Relaxed point defects in W2NCl9 (P21/c)

Each is one defect in a periodic cell, named by the atoms that it adds and removes. Nearby atoms may have rearranged, and its site needn't be the most stable one. Unless it was free, the lattice is the bulk crystal's, which may come from another functional.

One interstitial Be atom (BeCl72N8W16, charge +1, atomic moments summing to 1 μB), loosely relaxed in r2SCAN+rVV10:
97
Lattice="-8.3727 0 8.3905 8.4784 0 8.3786 0 16.7468 0" pbc="T T T"
Cl 0.205 11.617 0.943
Cl 0.23 15.519 1.002
W 0.459 1.488 1.218
N 0.575 3.248 1.217
W 0.421 5.155 1.309
Cl 0.606 7.43 1.304
Cl -1.753 1.381 1.834
Cl -1.729 5.095 1.875
Cl 1.086 1.053 3.345
Cl 1.155 5.059 3.444
Cl 1.661 13.619 3.556
Cl 1.665 9.638 3.713
Cl -1.64 7.063 4.731
Cl -0.901 11.712 4.926
Cl -1.628 3.273 5.033
Cl -1.028 15.561 5.003
Cl -3.946 13.478 5.117
Cl 4.465 13.665 5.14
Cl -3.832 9.623 5.171
N 4.631 5.104 5.3
Cl 4.512 9.604 5.264
Cl 4.611 0.894 5.374
W 4.674 3.189 5.415
W 4.622 6.858 5.412
W -3.864 3.227 5.483
Cl -3.816 0.936 5.622
W -3.775 6.893 5.552
N -3.8 5.137 5.671
Cl 2.428 3.229 5.811
Cl 2.432 7.086 6.068
Cl -5.96 7.237 6.127
Cl -6.008 3.27 6.208
Cl 1.941 11.642 6.52
Cl 1.862 15.605 6.503
Cl -0.22 9.228 6.969
W -0.263 11.503 7.112
W -0.308 15.206 7.127
N -0.261 13.479 7.153
Cl -0.314 1.264 7.416
Cl -0.375 5.155 7.459
Cl 5.262 3.293 7.572
Cl 5.305 7.104 7.574
Cl -3.064 7.476 7.617
Cl -2.462 11.558 7.747
Cl 5.868 11.559 7.752
Cl 5.893 15.605 7.832
Cl -2.437 15.452 7.933
Cl -3.187 3.086 7.991
Cl -5.825 1.061 8.816
Cl 2.527 1.435 8.911
Cl 2.502 5.104 8.995
Cl -5.439 5.212 9.01
Cl -5.121 13.377 9.13
Cl 3.306 13.439 9.099
Cl 3.2 9.416 9.159
Cl -5.204 9.66 9.203
Cl 0.332 11.53 9.322
Cl 0.473 15.521 9.395
Be -3.805 4.156 9.622
W 0.358 5.177 9.599
W 0.37 1.511 9.684
N 0.204 3.262 9.685
Cl 0.227 7.453 9.741
Cl -2.14 5.263 10.222
Cl -1.739 0.984 10.338
Cl 6.082 9.497 10.674
Cl -2.3 13.482 10.736
Cl 6.132 13.457 10.696
Cl -2.361 9.648 10.781
Cl -4.483 15.911 11.125
Cl 3.963 15.858 11.223
Cl -4.386 3.088 11.294
W 3.898 9.864 11.274
N 3.911 11.591 11.272
W -4.508 13.645 11.322
W 3.929 13.576 11.292
W -4.56 9.95 11.361
N -4.538 11.677 11.417
Cl -4.51 7.189 11.565
Cl 4.034 3.297 11.701
Cl 3.975 6.998 11.65
Cl 1.136 1.188 11.799
Cl 0.813 5.09 11.833
Cl 1.731 13.512 11.924
Cl 1.771 9.561 12.075
Cl -1.577 3.201 13.014
Cl -1.617 7.201 13.062
Cl -0.921 11.682 13.316
Cl -0.968 15.595 13.318
Cl 1.897 11.667 14.91
Cl 1.864 15.493 14.913
Cl -0.271 9.243 15.437
W -0.305 11.521 15.512
N -0.356 13.501 15.515
W -0.346 15.227 15.467
Cl -0.194 1.315 15.725
Cl 0.101 5.164 15.839

One interstitial Na atom (Cl72N8NaW16, charge +1), loosely relaxed in r2SCAN+rVV10:
97
Lattice="-8.3727 0 8.3905 8.4784 0 8.3786 0 16.7468 0" pbc="T T T"
Cl 0.239 11.556 0.949
Cl 0.278 15.523 1.029
W 0.252 1.548 1.268
N 0.244 3.276 1.258
W 0.309 5.258 1.273
Cl 0.333 7.526 1.374
Cl 1.007 1.16 3.373
Cl 0.943 5.059 3.461
Cl 1.673 13.585 3.571
Cl 1.699 9.582 3.682
Cl -1.646 7.194 4.677
Cl -1.627 3.202 4.803
Cl -0.878 11.647 4.921
Cl -1.011 15.557 5.032
Cl -3.944 13.552 5.138
Cl 4.468 13.588 5.144
Cl -3.879 9.632 5.223
Cl 4.563 9.62 5.199
W -3.84 3.266 5.375
N 4.612 5.114 5.413
N -3.789 5.17 5.385
W 4.631 6.847 5.431
W -3.786 6.926 5.434
Cl 4.6 0.872 5.547
W 4.6 3.151 5.45
Cl -3.842 0.928 5.642
Cl 2.386 3.26 6.032
Cl 2.434 7.147 6.022
Cl -5.977 7.153 6.046
Cl 1.961 11.519 6.515
Cl 1.898 15.615 6.517
Cl -0.281 9.174 7.015
W -0.242 11.441 7.106
N -0.159 13.431 7.117
W -0.24 15.15 7.126
Cl -0.175 5.163 7.45
Cl -0.415 1.213 7.468
Cl -3.205 3.483 7.639
Cl -3.118 7.24 7.574
Cl 5.296 7.217 7.572
Cl 5.201 3.334 7.652
Cl 5.91 11.546 7.749
Cl -2.432 11.611 7.732
Cl -2.452 15.176 7.9
Cl 5.902 15.489 7.884
Na -3.325 0.903 8.347
Cl 2.586 1.221 8.807
Cl -5.931 1.351 8.865
Cl -5.871 5.119 9.035
Cl 2.625 5.172 9.014
Cl -5.124 13.391 9.128
Cl 3.306 13.435 9.118
Cl -5.196 9.549 9.169
Cl 3.226 9.55 9.161
Cl 0.343 11.503 9.316
Cl 0.401 15.454 9.41
N 0.472 3.235 9.646
W 0.516 1.512 9.688
W 0.429 5.234 9.653
Cl 0.388 7.497 9.772
Cl 6.578 5.174 10.245
Cl 6.564 1.219 10.253
Cl -1.767 5.057 10.253
Cl -1.671 1.173 10.46
Cl -2.337 9.615 10.717
Cl 6.084 9.62 10.735
Cl 6.131 13.473 10.722
Cl -2.288 13.432 10.756
Cl -4.455 15.881 11.148
Cl 3.965 15.899 11.208
W -4.533 9.891 11.317
W 3.883 9.919 11.298
N 3.892 11.646 11.333
W -4.499 13.58 11.326
W 3.927 13.623 11.313
N -4.535 11.627 11.357
Cl -4.448 7.111 11.537
Cl 3.971 7.134 11.543
Cl -4.378 3.187 11.626
Cl 4.042 3.172 11.575
Cl 1.228 1.151 11.804
Cl 1.059 5.049 11.845
Cl 1.729 13.578 11.949
Cl 1.751 9.608 12.082
Cl -1.596 7.126 13.061
Cl -1.566 3.222 13.229
Cl -0.884 11.699 13.318
Cl -0.975 15.576 13.372
Cl 2.448 3.332 14.396
Cl 1.942 11.665 14.913
Cl 1.874 15.548 14.937
Cl -0.218 9.233 15.385
W -0.261 11.509 15.51
N -0.295 13.484 15.545
W -0.324 15.213 15.517
Cl -0.296 1.278 15.757
Cl -0.181 5.208 15.833

One interstitial Zn atom (Cl72N8W16Zn, charge +2), loosely relaxed in r2SCAN+rVV10:
97
Lattice="-8.3727 0 8.3905 8.4784 0 8.3786 0 16.7468 0" pbc="T T T"
Cl 0.232 11.548 0.968
Cl 0.402 15.48 1.001
W 0.544 1.465 1.228
N 0.612 3.191 1.216
W 0.458 5.187 1.261
Cl 0.29 7.443 1.386
Cl -1.63 1.293 1.839
Cl -1.736 4.884 1.855
Cl 1.26 1.041 3.338
Cl 1.056 5.017 3.46
Cl 1.652 13.597 3.589
Cl 1.646 9.539 3.747
Cl -1.593 7.191 4.663
Cl -1.607 3.142 4.793
Cl -0.993 11.715 4.938
Cl -1.146 15.629 5.033
Cl -3.989 13.538 5.113
Cl -3.875 9.597 5.2
Cl 4.469 13.472 5.181
W -3.822 3.338 5.28
Cl 4.52 9.616 5.25
N -3.694 5.17 5.437
W -3.726 6.966 5.435
W 4.589 3.151 5.485
N 4.631 5.109 5.496
W 4.643 6.845 5.514
Cl 4.531 0.871 5.577
Cl -3.85 0.934 5.693
Cl -5.977 3.361 6.005
Cl -5.918 7.095 6.044
Cl 2.375 3.291 6.076
Cl 2.447 7.131 6.115
Cl 1.817 11.775 6.518
Cl 1.784 15.508 6.542
Cl -0.243 9.243 6.987
W -0.362 11.496 7.12
W -0.374 15.235 7.121
N -0.432 13.523 7.17
Cl -0.43 1.287 7.337
Cl -0.208 5.251 7.435
Cl -3.072 7.381 7.546
Cl 5.331 7.217 7.648
Cl 5.225 3.28 7.685
Cl -3.166 3.368 7.674
Cl -2.551 11.537 7.757
Cl 5.906 11.479 7.771
Cl -2.673 15.513 7.941
Cl 6.005 15.628 7.933
Zn -3.176 1.074 8.027
Cl 2.47 1.259 8.83
Cl -5.549 1.078 8.851
Cl 2.572 5.161 9.027
Cl -5.715 5.257 9.027
Cl 3.192 9.544 9.137
Cl 3.29 13.454 9.09
Cl -5.26 9.469 9.225
Cl -5.144 13.394 9.171
Cl 0.252 11.576 9.317
Cl 0.203 15.552 9.414
W 0.384 1.58 9.618
N 0.36 3.297 9.597
W 0.379 5.32 9.644
Cl 0.394 7.569 9.757
Cl -1.958 1.315 10.157
Cl -1.815 5.177 10.241
Cl 6.066 9.613 10.726
Cl 6.096 13.49 10.702
Cl -2.389 9.585 10.752
Cl -2.309 13.348 10.754
Cl 3.923 15.918 11.209
W 3.865 9.921 11.26
N 3.861 11.644 11.305
W 3.893 13.632 11.288
Cl -4.373 15.823 11.274
W -4.587 9.851 11.369
N -4.591 11.584 11.387
W -4.512 13.544 11.365
Cl 4.048 3.137 11.523
Cl -4.462 7.08 11.628
Cl 4.033 7.072 11.558
Cl -4.39 3.241 11.669
Cl 0.89 1.202 11.773
Cl 0.995 5.067 11.831
Cl 1.692 13.575 11.899
Cl 1.766 9.549 12.096
Cl -1.597 7.138 13.117
Cl -1.582 3.18 13.233
Cl -0.89 11.651 13.34
Cl -0.979 15.544 13.377
Cl 1.936 11.661 14.93
Cl 1.924 15.386 14.87
Cl -0.178 9.197 15.416
W -0.267 11.471 15.532
W -0.273 15.177 15.504
N -0.326 13.453 15.561
Cl 0.019 1.262 15.723
Cl -0.063 5.097 15.832

One interstitial Zn atom (Cl72N8W16Zn), relaxed in r2SCAN+rVV10:
97
Lattice="-8.3727 0 8.3905 8.4784 0 8.3786 0 16.7468 0" pbc="T T T"
Cl 0.239 11.581 0.946
Cl 0.281 15.505 1.013
W 0.4 1.511 1.244
N 0.427 3.265 1.232
W 0.285 5.187 1.3
Cl 0.374 7.485 1.349
Cl -1.806 1.269 1.834
Cl 1.039 1.104 3.378
Cl 1.073 5.067 3.424
Cl 1.674 13.587 3.555
Cl 1.687 9.613 3.704
Cl -1.636 7.088 4.692
Cl -1.62 3.226 4.903
Cl -0.925 11.695 4.93
Cl -1.008 15.564 4.989
Cl -3.943 13.561 5.14
Cl 4.484 13.58 5.138
Cl -3.842 9.609 5.197
Cl 4.534 9.622 5.239
W -3.861 3.184 5.348
N 4.652 5.108 5.422
Cl -3.86 0.882 5.484
Cl 4.556 0.883 5.547
W 4.644 3.19 5.534
N -3.805 5.102 5.49
W -3.786 6.856 5.462
W 4.639 6.863 5.464
Cl 2.399 3.306 5.938
Cl -5.98 7.17 6.034
Cl -5.99 3.271 6.137
Cl 2.439 7.113 6.068
Cl 1.905 11.651 6.529
Cl 1.858 15.526 6.528
Cl -0.258 9.227 7.001
W -0.3 11.505 7.125
W -0.333 15.206 7.128
N -0.321 13.476 7.161
Cl -0.252 1.254 7.373
Cl -0.292 5.193 7.475
Cl 5.296 7.204 7.62
Cl -3.104 7.323 7.58
Cl 5.238 3.271 7.697
Cl 5.909 11.556 7.746
Cl -3.11 3.055 7.775
Cl -2.503 11.545 7.752
Cl -2.469 15.51 7.897
Cl 5.923 15.536 7.863
Cl -5.84 1.164 8.867
Cl 2.583 1.306 8.898
Cl -5.657 5.332 8.948
Cl 2.635 5.157 9
Cl -5.115 13.41 9.124
Cl 3.307 13.417 9.111
Cl 3.226 9.527 9.164
Cl -5.201 9.566 9.193
Cl 0.301 11.543 9.334
Cl 0.409 15.499 9.402
W 0.426 1.52 9.649
N 0.353 3.269 9.635
Zn -3.822 4.176 9.618
W 0.479 5.198 9.609
Cl 0.418 7.49 9.77
Cl 6.604 5.118 10.243
Cl -1.742 1.114 10.275
Cl -1.942 5.32 10.301
Cl 6.096 9.58 10.699
Cl -2.288 13.472 10.726
Cl 6.14 13.469 10.716
Cl -2.345 9.608 10.76
Cl -4.46 15.893 11.187
Cl 3.964 15.882 11.174
W -4.542 9.919 11.338
W 3.904 9.902 11.3
N 3.911 11.63 11.329
W -4.494 13.622 11.321
W 3.932 13.608 11.309
N -4.529 11.648 11.368
Cl -4.457 3.02 11.49
Cl 4.026 3.214 11.564
Cl -4.475 7.138 11.59
Cl 3.988 7.075 11.557
Cl 1.123 1.179 11.788
Cl 0.919 5.04 11.846
Cl 1.731 13.559 11.942
Cl 1.771 9.592 12.081
Cl -1.612 3.177 13.105
Cl -1.595 7.187 13.115
Cl -0.882 11.686 13.311
Cl -0.965 15.59 13.35
Cl 1.943 11.661 14.912
Cl 1.886 15.522 14.919
Cl -0.225 9.241 15.411
W -0.262 11.517 15.509
N -0.3 13.49 15.526
W -0.313 15.22 15.492
Cl -0.21 1.286 15.737
Cl -0.022 5.171 15.823

One interstitial Zn atom (Cl72N8W16Zn, charge +1, atomic moments summing to 1 μB), loosely relaxed in r2SCAN+rVV10:
97
Lattice="-8.3727 0 8.3905 8.4784 0 8.3786 0 16.7468 0" pbc="T T T"
Cl 0.233 11.551 0.969
Cl 0.39 15.465 1.013
W 0.559 1.476 1.238
N 0.624 3.201 1.221
W 0.449 5.196 1.268
Cl 0.257 7.455 1.397
Cl -1.616 1.297 1.849
Cl -1.735 4.877 1.866
Cl 1.255 1.051 3.359
Cl 1.054 5.029 3.466
Cl 1.653 13.579 3.596
Cl 1.65 9.526 3.749
Cl -1.612 7.25 4.614
Cl -1.591 3.163 4.843
Cl -0.985 11.701 4.938
Cl -1.122 15.59 5.034
Cl -3.984 13.546 5.111
Cl 4.521 9.615 5.25
Cl -3.884 9.67 5.18
Cl 4.472 13.454 5.184
W -3.817 3.364 5.318
N -3.746 5.209 5.332
W -3.747 6.989 5.399
W 4.591 3.151 5.487
N 4.64 5.111 5.502
W 4.65 6.846 5.523
Cl 4.525 0.87 5.576
Cl -3.846 0.869 5.688
Cl -5.939 7.178 6.018
Cl -5.965 3.344 6.084
Cl 2.378 3.298 6.073
Cl 2.454 7.131 6.121
Cl 1.826 11.723 6.521
Cl 1.8 15.497 6.543
Cl -0.268 9.222 6.996
W -0.361 11.469 7.122
W -0.363 15.207 7.127
N -0.408 13.494 7.174
Cl -0.412 1.257 7.328
Cl -0.196 5.27 7.449
Cl -3.062 7.323 7.554
Cl 5.225 3.275 7.685
Cl -3.151 3.385 7.713
Cl 5.334 7.22 7.656
Cl -2.551 11.527 7.756
Cl 5.903 11.487 7.764
Zn -3.156 1.086 7.907
Cl -2.638 15.476 7.95
Cl 5.998 15.632 7.933
Cl 2.463 1.268 8.843
Cl -5.565 1.055 8.876
Cl 2.578 5.134 9.05
Cl -5.729 5.3 9.032
Cl 3.194 9.568 9.121
Cl 3.288 13.461 9.077
Cl -5.26 9.45 9.228
Cl -5.146 13.394 9.173
Cl 0.254 11.552 9.321
Cl 0.234 15.53 9.415
W 0.369 1.574 9.619
N 0.333 3.29 9.594
W 0.387 5.311 9.658
Cl 0.427 7.564 9.78
Cl -1.965 1.268 10.124
Cl -1.812 5.205 10.247
Cl 6.07 9.67 10.69
Cl 6.103 13.491 10.696
Cl -2.388 9.578 10.755
Cl -2.31 13.336 10.756
Cl 3.922 15.911 11.193
W 3.865 9.923 11.258
N 3.862 11.658 11.292
W 3.895 13.622 11.283
Cl -4.377 15.807 11.289
W -4.586 9.837 11.362
N -4.593 11.572 11.381
W -4.512 13.529 11.368
Cl 4.032 3.065 11.528
Cl 3.987 7.186 11.481
Cl -4.454 7.08 11.635
Cl -4.383 3.248 11.67
Cl 0.878 1.207 11.774
Cl 0.995 5.039 11.842
Cl 1.689 13.577 11.901
Cl 1.738 9.625 12.063
Cl -1.592 7.145 13.128
Cl -1.581 3.172 13.236
Cl -0.887 11.658 13.338
Cl -0.978 15.549 13.386
Cl 1.934 11.666 14.932
Cl 1.92 15.382 14.882
Cl -0.187 9.207 15.421
W -0.268 11.48 15.532
W -0.273 15.183 15.517
N -0.331 13.457 15.566
Cl 0.013 1.253 15.735
Cl -0.068 5.104 15.838

One interstitial S atom (Cl72N8SW16), loosely relaxed in r2SCAN+rVV10:
97
Lattice="-8.3727 0 8.3905 8.4784 0 8.3786 0 16.7468 0" pbc="T T T"
Cl 0.208 11.484 0.967
Cl 0.202 15.491 1.092
W 0.351 1.557 1.234
N 0.374 3.287 1.187
W 0.372 5.267 1.206
Cl 0.353 7.541 1.331
Cl 0.966 1.19 3.398
Cl 0.999 5.088 3.403
Cl 1.684 13.515 3.566
Cl 1.696 9.607 3.685
Cl -1.426 3.5 4.743
Cl -1.641 7.215 4.692
S -2.468 1.514 4.996
Cl -0.91 11.691 4.977
Cl -0.909 15.38 4.984
Cl 4.486 13.513 5.143
Cl -3.96 13.568 5.139
Cl 4.552 9.609 5.193
Cl -3.881 9.67 5.246
W 4.579 3.139 5.434
N 4.615 5.104 5.394
W 4.629 6.837 5.42
W -3.901 3.168 5.46
N -3.777 5.149 5.481
W -3.769 6.867 5.502
Cl -4.451 0.682 5.639
Cl 4.54 0.862 5.57
Cl 2.375 3.295 6.035
Cl 2.435 7.13 6.02
Cl -5.957 7.219 6.11
Cl 1.92 11.58 6.561
Cl 1.912 15.463 6.582
Cl -0.26 9.183 7.027
W -0.284 11.451 7.166
N -0.271 13.426 7.239
W -0.281 15.152 7.172
Cl -0.213 1.219 7.339
Cl -0.194 5.246 7.441
Cl -3.212 3.302 7.635
Cl 5.212 3.341 7.625
Cl 5.302 7.204 7.56
Cl -3.074 7.253 7.636
Cl 5.859 11.417 7.769
Cl -2.489 11.523 7.782
Cl -2.447 15.491 7.852
Cl 5.834 15.536 7.923
Cl -5.874 1.194 8.909
Cl 2.604 1.265 8.887
Cl -5.799 5.196 8.985
Cl 2.598 5.216 9.026
Cl -5.116 13.413 9.131
Cl 3.273 13.362 9.115
Cl -5.205 9.53 9.163
Cl 3.193 9.477 9.222
Cl 0.309 11.473 9.378
Cl 0.387 15.494 9.445
W 0.453 1.547 9.63
N 0.427 3.278 9.595
W 0.394 5.251 9.651
Cl 0.356 7.525 9.803
Cl -1.751 1.232 10.188
Cl 6.606 1.325 10.153
Cl -1.818 5.088 10.22
Cl 6.644 5.156 10.168
Cl -2.34 9.571 10.716
Cl 6.056 9.619 10.744
Cl 6.112 13.383 10.714
Cl -2.283 13.464 10.729
Cl 3.993 15.85 11.12
Cl -4.476 15.862 11.23
W -4.534 9.883 11.304
N -4.509 11.615 11.334
W -4.49 13.582 11.326
W 3.905 13.568 11.306
W 3.861 9.877 11.36
N 3.85 11.614 11.364
Cl -4.463 7.105 11.533
Cl -4.409 3.168 11.618
Cl 3.994 3.393 11.634
Cl 3.964 7.118 11.601
Cl 1.099 1.196 11.78
Cl 0.993 5.049 11.848
Cl 1.707 13.59 11.952
Cl 1.722 9.579 12.132
Cl -1.603 7.124 13.043
Cl -1.593 3.166 13.187
Cl -0.918 11.697 13.334
Cl -0.995 15.536 13.425
Cl 2.383 3.323 14.45
Cl 1.889 11.706 14.935
Cl 1.821 15.342 15.03
Cl -0.209 9.201 15.352
W -0.31 11.472 15.532
N -0.422 13.437 15.624
W -0.398 15.168 15.588
Cl -0.223 1.221 15.727
Cl -0.12 5.218 15.767

One interstitial S atom (Cl72N8SW16, charge +2), loosely relaxed in r2SCAN+rVV10:
97
Lattice="-8.3727 0 8.3905 8.4784 0 8.3786 0 16.7468 0" pbc="T T T"
N 0.431 3.291 1.03
Cl 0.21 11.528 0.965
Cl 0.253 15.512 0.982
W 0.393 1.558 1.055
W 0.384 5.252 1.262
Cl 0.371 7.516 1.52
Cl -1.825 5.07 1.85
Cl 0.892 1.217 3.239
Cl 0.954 4.887 3.443
Cl 1.711 13.632 3.572
S -3.334 0.235 3.814
Cl 1.655 9.691 3.751
Cl -1.571 7.292 4.746
Cl -1.793 2.947 4.871
Cl -0.835 11.818 5.027
Cl -3.938 13.615 5.087
Cl 4.534 13.618 5.135
Cl -0.787 15.403 5.096
Cl -3.798 9.644 5.198
N 4.559 5.098 5.304
Cl 4.507 9.615 5.263
W 4.569 3.126 5.424
W 4.57 6.824 5.386
Cl -4.277 0.678 5.554
Cl 4.606 0.86 5.623
W -3.878 3.552 5.577
N -3.648 5.34 5.653
W -3.628 7.155 5.681
Cl 2.369 3.246 6.039
Cl 2.377 7.088 6.005
Cl -6.058 3.491 6.176
Cl -5.825 7.298 6.224
Cl 2.004 11.747 6.616
Cl 1.963 15.515 6.734
Cl -0.056 9.257 6.966
W -0.199 11.529 7.208
W -0.236 15.209 7.283
Cl -0.223 1.26 7.406
Cl -0.281 5.236 7.439
N -0.232 13.475 7.381
Cl 5.191 3.455 7.598
Cl 5.239 7.091 7.553
Cl -3.261 3.059 7.692
Cl -2.93 7.583 7.735
Cl -2.406 11.463 7.811
Cl 5.871 11.464 7.754
Cl 5.912 15.483 7.816
Cl -2.408 15.539 7.931
Cl -5.813 1.171 8.801
Cl 2.587 1.411 8.946
Cl -5.768 5.264 9.075
Cl 2.493 5.331 9.053
Cl -5.09 13.403 9.14
Cl 3.14 9.226 9.151
Cl -5.239 9.619 9.23
Cl 3.304 13.563 9.17
Cl 0.383 11.423 9.429
N 0.361 3.341 9.639
Cl 0.418 15.584 9.571
W 0.426 1.605 9.691
W 0.285 5.286 9.667
Cl 6.612 1.4 9.838
Cl 0.154 7.572 9.795
Cl -1.932 5.083 10.214
Cl -1.757 1.259 10.267
Cl 6.046 9.416 10.648
Cl -2.266 13.456 10.715
Cl 6.08 13.521 10.722
Cl -2.373 9.645 10.783
Cl 3.743 16.022 11.119
W 3.859 9.594 11.209
Cl -4.424 15.92 11.187
N 3.898 11.403 11.282
W 3.909 13.217 11.322
W -4.463 13.647 11.326
W -4.566 9.947 11.388
N -4.526 11.675 11.417
Cl -4.524 7.179 11.522
Cl -4.43 3.069 11.615
Cl 4.022 7.088 11.695
Cl 3.938 3.399 11.783
Cl 1.08 1.322 11.853
Cl 0.892 5.142 11.869
Cl 1.751 13.493 11.959
Cl 1.796 9.436 12.129
Cl -1.657 7.152 13.046
Cl -1.607 3.211 13.184
Cl -0.89 11.601 13.325
Cl -0.915 15.478 13.32
Cl 1.926 11.595 14.938
Cl 1.912 15.281 14.95
Cl -0.24 9.163 15.446
Cl -0.105 1.18 15.529
W -0.288 11.448 15.528
N -0.346 13.405 15.543
W -0.317 15.14 15.478
Cl -0.118 5.389 15.829

One interstitial S atom (Cl72N8SW16, charge +4), loosely relaxed in r2SCAN+rVV10:
97
Lattice="-8.3727 0 8.3905 8.4784 0 8.3786 0 16.7468 0" pbc="T T T"
Cl 0.252 11.736 0.969
Cl 0.436 15.694 0.967
W 0.416 1.493 1.325
N 0.4 3.311 1.415
W 0.028 5.115 1.37
Cl -1.751 1.183 1.911
Cl 1.103 1.006 3.412
Cl 0.814 5.33 3.482
Cl 1.69 13.662 3.572
Cl 1.703 9.512 3.701
Cl -1.61 3.276 4.715
Cl -1.692 7.165 4.715
Cl -0.945 11.654 4.97
Cl -1.041 15.465 4.951
W -3.866 3.231 5.094
Cl -3.987 13.546 5.142
Cl -3.957 9.525 5.207
Cl 4.485 13.641 5.164
Cl 4.554 9.535 5.265
N -3.794 5.094 5.393
W -3.835 6.878 5.448
Cl -3.741 0.994 5.459
N 4.635 5.087 5.537
W 4.653 6.866 5.469
Cl 4.492 0.929 5.584
W 4.625 3.198 5.737
Cl -5.925 3.245 6.032
Cl 2.374 3.314 6.121
Cl 2.457 7.115 6.061
Cl 1.866 11.666 6.532
Cl -6.528 11.645 6.553
Cl 1.805 15.499 6.591
Cl -0.221 9.177 7.095
W -0.403 15.176 7.093
W -0.317 11.452 7.153
N -0.385 13.465 7.201
Cl -0.226 1.311 7.279
Cl -0.07 5.293 7.38
Cl -2.779 3.298 7.543
Cl -3.176 7.283 7.569
Cl 5.315 7.308 7.593
Cl -2.514 11.476 7.765
Cl 5.941 11.699 7.771
Cl 5.242 3.236 7.863
Cl -2.508 15.577 7.891
Cl 6.049 15.674 7.884
Cl 2.585 1.204 8.862
Cl -5.747 1.362 8.948
Cl 2.845 5.419 8.933
Cl -5.135 4.773 9.011
Cl 3.183 9.572 9.126
Cl 3.278 13.462 9.132
Cl -5.162 9.673 9.198
Cl -5.092 13.396 9.167
Cl -7.174 7.005 9.287
Cl 0.286 11.572 9.346
Cl 0.308 15.664 9.435
W 0.438 1.504 9.521
N 0.426 3.311 9.464
W 0.758 5.13 9.477
S -3.744 3.459 9.6
Cl -0.293 7.097 9.923
Cl -1.787 1.301 10.161
Cl -2.353 4.77 10.249
Cl 6.403 5.434 10.255
Cl 6.038 9.552 10.727
Cl 6.087 13.541 10.728
Cl -2.341 9.645 10.811
Cl -2.288 13.439 10.754
Cl -4.391 15.926 11.174
Cl 3.88 15.925 11.249
W 3.84 9.92 11.264
N 3.875 11.639 11.332
W 3.887 13.634 11.324
Cl 4.002 3.226 11.361
W -4.544 9.945 11.363
W -4.481 13.654 11.351
N -4.546 11.661 11.453
Cl -4.419 7.037 11.61
Cl 3.917 7.047 11.57
Cl 1.033 1.292 11.695
Cl 1.057 4.945 11.726
Cl -4.765 3.241 11.753
Cl 1.69 13.561 11.94
Cl 1.71 9.561 12.026
Cl -1.562 7.048 13.127
Cl -1.697 3.145 13.164
Cl -0.955 15.639 13.295
Cl -0.871 11.711 13.366
Cl 2.441 7.017 14.42
Cl 1.937 15.724 14.858
W -0.24 15.295 15.405
W -0.241 11.555 15.548
N -0.207 13.586 15.5
Cl -0.247 9.285 15.552
Cl -0.118 1.523 15.838
Cl -0.208 4.947 15.89

One interstitial S atom (Cl72N8SW16, charge +1, atomic moments summing to 1 μB), loosely relaxed in r2SCAN+rVV10:
97
Lattice="-8.3727 0 8.3905 8.4784 0 8.3786 0 16.7468 0" pbc="T T T"
Cl 0.19 11.53 0.969
Cl 0.279 15.475 0.982
W 0.412 1.51 1.091
N 0.408 3.243 1.09
W 0.374 5.211 1.286
Cl 0.393 7.479 1.504
Cl -1.835 5.068 1.865
Cl 0.914 1.15 3.27
Cl 0.929 4.88 3.479
Cl 1.702 13.614 3.577
S -3.349 0.372 3.775
Cl 1.663 9.675 3.753
Cl -1.822 2.91 4.842
Cl -1.563 7.311 4.772
Cl -0.831 11.759 5.006
Cl -3.908 13.564 5.115
Cl 4.527 13.611 5.138
Cl -0.837 15.448 5.055
Cl -3.812 9.665 5.171
N 4.568 5.101 5.343
Cl 4.518 9.619 5.255
W 4.569 3.133 5.438
W 4.581 6.83 5.403
Cl -4.355 0.74 5.517
Cl 4.592 0.86 5.605
W -3.899 3.565 5.588
N -3.64 5.335 5.712
W -3.629 7.154 5.698
Cl 2.387 7.106 6.01
Cl 2.37 3.258 6.057
Cl -6.08 3.502 6.184
Cl -5.819 7.332 6.294
Cl 2.002 11.737 6.617
Cl -6.538 15.305 6.575
Cl 1.935 15.535 6.664
Cl -0.066 9.26 7.017
W -0.204 11.533 7.197
W -0.262 15.221 7.233
N -0.248 13.488 7.303
Cl -0.239 1.273 7.39
Cl -0.271 5.227 7.444
Cl 5.197 3.416 7.619
Cl 5.255 7.125 7.558
Cl -3.258 3.036 7.703
Cl 5.864 11.521 7.746
Cl -2.911 7.617 7.765
Cl -2.415 11.485 7.795
Cl 5.942 15.465 7.803
Cl -2.434 15.54 7.897
Cl -5.803 1.17 8.817
Cl 2.591 1.379 8.907
Cl -5.779 5.183 9.107
Cl 2.509 5.339 9.063
Cl 3.107 9.225 9.147
Cl -5.101 13.398 9.14
Cl 3.318 13.606 9.148
Cl -5.249 9.614 9.23
Cl 0.368 11.503 9.419
Cl 0.405 15.562 9.515
N 0.386 3.33 9.633
W 0.44 1.597 9.668
W 0.299 5.285 9.668
Cl 0.171 7.563 9.804
Cl 6.623 1.297 9.857
Cl -1.915 5.075 10.212
Cl -1.742 1.252 10.262
Cl 6.026 9.413 10.617
Cl -2.274 13.463 10.718
Cl 6.117 13.514 10.719
Cl -2.375 9.637 10.769
Cl 3.836 16.02 11.072
W 3.843 9.631 11.222
N 3.882 11.441 11.249
Cl -4.439 15.912 11.188
W 3.94 13.238 11.316
W -4.473 13.636 11.328
W -4.564 9.939 11.378
N -4.525 11.669 11.407
Cl -4.515 7.163 11.531
Cl -4.431 3.102 11.627
Cl 1.109 1.29 11.823
Cl 3.921 3.533 11.77
Cl 4.011 7.1 11.76
Cl 0.898 5.129 11.871
Cl 1.778 13.563 11.96
Cl 1.765 9.46 12.123
Cl -1.649 7.147 13.044
Cl -1.606 3.207 13.193
Cl -0.885 11.595 13.322
Cl -0.885 15.489 13.311
Cl 1.918 11.54 14.948
Cl -0.301 9.159 15.469
W -0.298 11.442 15.529
N -0.31 13.404 15.526
W -0.287 15.135 15.468
Cl -0.095 1.182 15.558
Cl -0.123 5.314 15.849
